Relaxed surfaces of Ta6CN (P-31c)

Miller indices refer to the conventional cell with roughly a = 5.3 Å, c = 10.0 Å. A slab's termination, or an adsorbate's site, needn't be the most stable one. Unless it was free, the lattice is the bulk crystal's, which may come from another functional.

A (2-1-12) slab (16 C, 16 N and 96 Ta atoms), relaxed in r2SCAN:
128
Lattice="11.2571 0 0 0 18.2276 0 0 0 24.2033" pbc="T T F"
N 10.11 4.533 8.322
N 4.482 9.137 8.322
Ta 0.372 0.267 8.401
Ta 0.494 5.971 8.399
Ta 6.123 7.699 8.399
Ta 6.001 13.403 8.401
N 9.853 13.891 8.479
Ta 10.933 15.672 8.529
Ta 5.305 16.226 8.529
N 4.224 18.007 8.479
Ta 0.41 3.134 8.619
Ta 8.672 6.046 8.648
Ta 3.043 7.624 8.648
Ta 6.038 10.536 8.619
C 1.534 14.75 8.618
C 7.163 17.148 8.618
Ta 2.945 4.633 8.746
Ta 6.105 4.917 8.67
Ta 0.476 8.753 8.67
Ta 8.573 9.038 8.746
Ta 6.117 0.862 8.792
Ta 8.649 3.011 8.779
Ta 3.021 10.66 8.779
Ta 0.488 12.808 8.792
Ta 3.299 13.689 8.831
Ta 8.927 18.209 8.831
Ta 8.133 15.189 8.872
Ta 2.505 16.709 8.872
Ta 2.979 1.431 8.963
Ta 8.608 12.239 8.963
C 6.645 2.972 9.471
C 1.016 10.699 9.471
C 1.066 1.533 9.888
C 6.694 12.137 9.888
Ta 4.76 3.089 10.565
Ta 4.599 6.209 10.645
Ta 10.227 7.462 10.645
Ta 10.389 10.582 10.565
Ta 10.226 4.504 10.698
Ta 4.597 9.167 10.698
N 3.195 4.62 10.834
N 8.824 9.05 10.834
Ta 10.15 13.731 10.824
Ta 4.521 18.168 10.824
Ta 10.408 1.593 10.86
Ta 1.629 6.132 10.94
Ta 7.257 7.539 10.94
Ta 4.779 12.078 10.86
Ta 4.769 15.118 10.942
Ta 10.397 16.78 10.942
N 8.893 0.035 10.959
N 3.265 13.636 10.959
Ta 7.428 1.609 11.067
Ta 7.342 4.503 11.072
Ta 1.713 9.168 11.072
Ta 1.8 12.062 11.067
Ta 1.648 15.056 11.086
Ta 7.276 16.842 11.086
Ta 1.825 3.034 11.16
Ta 7.453 10.637 11.16
Ta 7.243 13.735 11.235
Ta 1.614 18.163 11.235
C 10.99 5.997 12.031
C 5.361 7.674 12.031
C 11.004 15.11 12.172
C 5.376 16.788 12.172
Ta 3.283 1.523 13.044
Ta 3.494 4.622 12.968
Ta 9.122 9.049 12.968
Ta 8.912 12.148 13.044
Ta 9.024 0.054 13.132
Ta 8.937 2.948 13.137
Ta 9.089 5.943 13.117
Ta 3.46 7.728 13.117
Ta 3.308 10.722 13.137
Ta 3.395 13.617 13.132
N 7.472 4.522 13.244
N 1.844 9.148 13.244
Ta 5.958 2.964 13.343
Ta 5.968 6.004 13.261
Ta 0.34 7.667 13.261
Ta 0.329 10.707 13.343
Ta 9.108 15.246 13.263
Ta 3.48 16.653 13.263
Ta 0.587 4.617 13.38
Ta 6.216 9.054 13.38
N 7.542 13.734 13.37
N 1.913 18.164 13.37
Ta 6.14 0.053 13.506
Ta 0.511 13.617 13.506
Ta 0.348 1.468 13.638
Ta 5.977 12.203 13.638
Ta 6.138 15.323 13.559
Ta 0.51 16.576 13.559
C 4.043 3.023 14.315
C 9.671 10.647 14.315
C 9.721 1.585 14.732
C 4.092 12.086 14.732
Ta 2.129 3.125 15.24
Ta 7.758 10.545 15.24
Ta 2.603 6.076 15.331
Ta 8.232 7.595 15.331
Ta 7.716 1.546 15.424
Ta 10.248 3.695 15.411
Ta 7.438 4.575 15.373
Ta 1.81 9.096 15.373
Ta 4.62 9.976 15.411
Ta 2.088 12.125 15.424
Ta 7.792 13.747 15.458
Ta 4.632 14.031 15.533
Ta 10.261 17.867 15.533
Ta 2.164 18.152 15.458
Ta 4.699 1.423 15.584
C 9.202 5.636 15.585
C 3.574 8.034 15.585
Ta 10.327 12.248 15.584
Ta 2.065 15.16 15.555
Ta 7.694 16.738 15.555
N 0.884 4.777 15.724
Ta 11.061 6.558 15.675
Ta 5.432 7.112 15.675
N 6.513 8.893 15.724
Ta 4.736 4.29 15.803
Ta 10.365 9.381 15.803
Ta 10.243 15.085 15.805
Ta 4.614 16.813 15.805
N 6.255 0.023 15.882
N 0.626 13.647 15.882

A (2-1-12) slab with H added as an adsorbate (16 C, 1 H, 16 N and 96 Ta atoms), relaxed in r2SCAN with the first 82 atoms held:
129
Lattice="11.2571 0 0 0 18.2276 0 0 0 24.2033" pbc="T T F"
N 10.11 4.533 7.072
Ta 0.494 5.971 7.149
Ta 6.123 7.699 7.149
N 4.482 9.137 7.072
Ta 0.372 0.267 7.151
Ta 6.001 13.403 7.151
N 9.853 13.891 7.229
N 4.224 18.007 7.229
Ta 10.933 15.672 7.279
Ta 5.305 16.226 7.279
Ta 0.41 3.134 7.369
Ta 6.105 4.917 7.42
Ta 8.672 6.046 7.398
Ta 3.043 7.624 7.398
Ta 0.476 8.753 7.42
Ta 6.038 10.536 7.369
C 1.534 14.75 7.368
C 7.163 17.148 7.368
Ta 6.117 0.862 7.542
Ta 8.649 3.011 7.529
Ta 2.945 4.633 7.496
Ta 8.573 9.038 7.496
Ta 3.021 10.66 7.529
Ta 0.488 12.808 7.542
Ta 3.299 13.689 7.581
Ta 8.133 15.189 7.622
Ta 2.505 16.709 7.622
Ta 8.927 18.209 7.581
Ta 2.979 1.431 7.713
Ta 8.608 12.239 7.713
C 6.645 2.972 8.221
C 1.016 10.699 8.221
C 1.066 1.533 8.638
C 6.694 12.137 8.638
Ta 4.76 3.089 9.315
Ta 10.389 10.582 9.315
Ta 10.226 4.504 9.448
Ta 4.599 6.209 9.395
Ta 10.227 7.462 9.395
Ta 4.597 9.167 9.448
Ta 10.408 1.593 9.61
N 3.195 4.62 9.584
N 8.824 9.05 9.584
Ta 4.779 12.078 9.61
Ta 10.15 13.731 9.574
Ta 4.521 18.168 9.574
N 8.893 0.035 9.709
Ta 1.629 6.132 9.69
Ta 7.257 7.539 9.69
N 3.265 13.636 9.709
Ta 4.769 15.118 9.692
Ta 10.397 16.78 9.692
Ta 7.428 1.609 9.817
Ta 7.342 4.503 9.822
Ta 1.713 9.168 9.822
Ta 1.8 12.062 9.817
Ta 1.648 15.056 9.836
Ta 7.276 16.842 9.836
Ta 1.825 3.034 9.91
Ta 7.453 10.637 9.91
Ta 7.243 13.735 9.985
Ta 1.614 18.163 9.985
C 10.99 5.997 10.781
C 5.361 7.674 10.781
C 11.004 15.11 10.922
C 5.376 16.788 10.922
Ta 3.494 4.622 11.718
Ta 9.122 9.049 11.718
Ta 3.283 1.523 11.794
Ta 8.912 12.148 11.794
Ta 9.024 0.054 11.882
Ta 8.937 2.948 11.887
Ta 9.089 5.943 11.867
Ta 3.46 7.728 11.867
Ta 3.308 10.722 11.887
Ta 3.395 13.617 11.882
N 7.472 4.522 11.994
N 1.844 9.148 11.994
Ta 9.108 15.246 12.013
Ta 3.48 16.653 12.013
N 7.542 13.734 12.12
N 1.913 18.164 12.12
Ta 5.966 6.001 12.011
Ta 0.339 7.662 12.029
Ta 5.96 2.961 12.095
Ta 0.583 4.603 12.124
Ta 6.222 9.05 12.13
Ta 0.334 10.713 12.092
Ta 6.142 0.051 12.256
Ta 0.511 13.622 12.26
Ta 6.136 15.32 12.307
Ta 0.509 16.577 12.309
Ta 0.347 1.466 12.388
Ta 5.978 12.2 12.391
C 4.045 3.019 13.065
C 9.663 10.658 13.054
C 9.719 1.582 13.48
C 4.09 12.086 13.481
Ta 2.131 3.118 13.992
Ta 7.76 10.544 13.995
Ta 7.442 4.574 14.121
Ta 2.604 6.065 14.055
Ta 8.236 7.594 14.075
Ta 1.826 9.085 14.127
Ta 7.715 1.542 14.175
Ta 10.251 3.688 14.159
Ta 4.629 9.975 14.162
Ta 2.089 12.106 14.174
Ta 7.787 13.751 14.207
Ta 2.163 18.146 14.208
Ta 4.699 1.413 14.333
C 9.211 5.635 14.331
C 3.589 8.026 14.324
Ta 10.324 12.25 14.336
Ta 4.637 14.023 14.288
Ta 2.07 15.148 14.304
Ta 7.694 16.734 14.307
Ta 10.26 17.867 14.285
Ta 5.437 7.101 14.427
N 0.886 4.772 14.466
Ta 11.059 6.551 14.452
N 6.516 8.884 14.471
Ta 10.375 9.402 14.533
N 6.256 0.018 14.634
Ta 4.74 4.277 14.554
N 0.628 13.642 14.632
Ta 10.244 15.085 14.554
Ta 4.614 16.806 14.554
H 0.502 8.249 15.428
